Relaxed crystal structures

CdIn4Sb4S (R3m), relaxed in r2SCAN+rVV10:
{"group": "R3m", "cell": {"a": 4.547, "c": 55.059}, "sites": [["Cd", "3a", 0, 0, 0], ["In", "3a", 0, 0, 0.1965], ["In", "3a", 0, 0, 0.3922], ["In", "3a", 0, 0, 0.5988], ["In", "3a", 0, 0, 0.7942], ["Sb", "3a", 0, 0, 0.1451], ["Sb", "3a", 0, 0, 0.5474], ["Sb", "3a", 0, 0, 0.7428], ["Sb", "3a", 0, 0, 0.9496], ["S", "3a", 0, 0, 0.3467]]}

CdIn4Sb4S (Cm), relaxed in r2SCAN+rVV10:
{"group": "Cm", "cell": {"a": 14.953, "b": 4.562, "c": 11.035, "beta": 119.91}, "sites": [["In", "2a", 0, 0, 0.015], ["In", "2a", 0.8098, 0, 0.2063], ["Cd", "2a", 0.5844, 0, 0.376], ["In", "2a", 0.3933, 0, 0.603], ["In", "2a", 0.1872, 0, 0.7898], ["S", "2a", -0.0056, 0, 0.2442], ["Sb", "2a", 0.7914, 0, 0.4462], ["Sb", "2a", 0.5896, 0, 0.6326], ["Sb", "2a", 0.3966, 0, 0.8616], ["Sb", "2a", 0.2026, 0, 0.055]]}

BaIn2Sb4 (Pnma), relaxed in r2SCAN+rVV10:
{"group": "Pnma", "cell": {"a": 10.237, "b": 4.537, "c": 19.633}, "sites": [["Ba", "4c", 0.2503, 0.25, 0.0452], ["In", "4c", 0.351, 0.25, 0.3638], ["In", "4c", 0.3762, 0.25, 0.7297], ["Sb", "4c", 0.0224, 0.25, 0.6425], ["Sb", "4c", 0.1037, 0.25, 0.4288], ["Sb", "4c", 0.2951, 0.25, 0.2245], ["Sb", "4c", 0.4988, 0.25, 0.5977]]}

BaIn2Sb4 (P21/c), relaxed in r2SCAN+rVV10:
{"group": "P2_1/c", "cell": {"a": 5.958, "b": 5.945, "c": 14.857, "beta": 98.42}, "sites": [["Ba", "2a", 0, 0, 0], ["In", "4e", 0.2488, 0.6557, 0.2497], ["Sb", "4e", 0.5372, 0.8262, 0.1294], ["Sb", "4e", 0.8709, 0.4915, 0.1289]]}
